Relaxed crystal structures

Y3TaN4 (Cmmm), relaxed in r2SCAN+rVV10:
{"group": "Cmmm", "cell": {"a": 6.714, "b": 9.424, "c": 3.327}, "sites": [["Y", "2a", 0, 0, 0], ["Y", "4f", 0.25, 0.25, 0.5], ["Ta", "2b", 0.5, 0, 0], ["N", "4h", 0.2725, 0, 0.5], ["N", "4i", 0, 0.2665, 0]]}

Y2PS (R-3m), relaxed in r2SCAN+rVV10:
{"group": "R-3m", "cell": {"a": 3.955, "c": 19.393}, "sites": [["Y", "6c", 0, 0, 0.2528], ["P", "3a", 0, 0, 0], ["S", "3b", 0, 0, 0.5]]}

YMg2Pt (Cmcm), relaxed in r2SCAN+rVV10:
{"group": "Cmcm", "cell": {"a": 4.181, "b": 10.041, "c": 8.211}, "sites": [["Y", "4c", 0, 0.0597, 0.25], ["Mg", "8f", 0, 0.3479, 0.0551], ["Pt", "4c", 0, 0.7665, 0.25]]}

YHfN2 (R-3m), relaxed in r2SCAN+rVV10:
{"group": "R-3m", "cell": {"a": 3.289, "c": 16.378}, "sites": [["Y", "3a", 0, 0, 0], ["Hf", "3b", 0, 0, 0.5], ["N", "6c", 0, 0, 0.2418]]}

Y2PS (I41/amd), no spin, relaxed in r2SCAN+rVV10:
{"group": "I4_1/amd", "origin": 1, "cell": {"a": 5.584, "c": 11.202}, "sites": [["P", "4a", 0, 0, 0], ["S", "4b", 0, 0, 0.5], ["Y", "8e", 0, 0, 0.246]]}
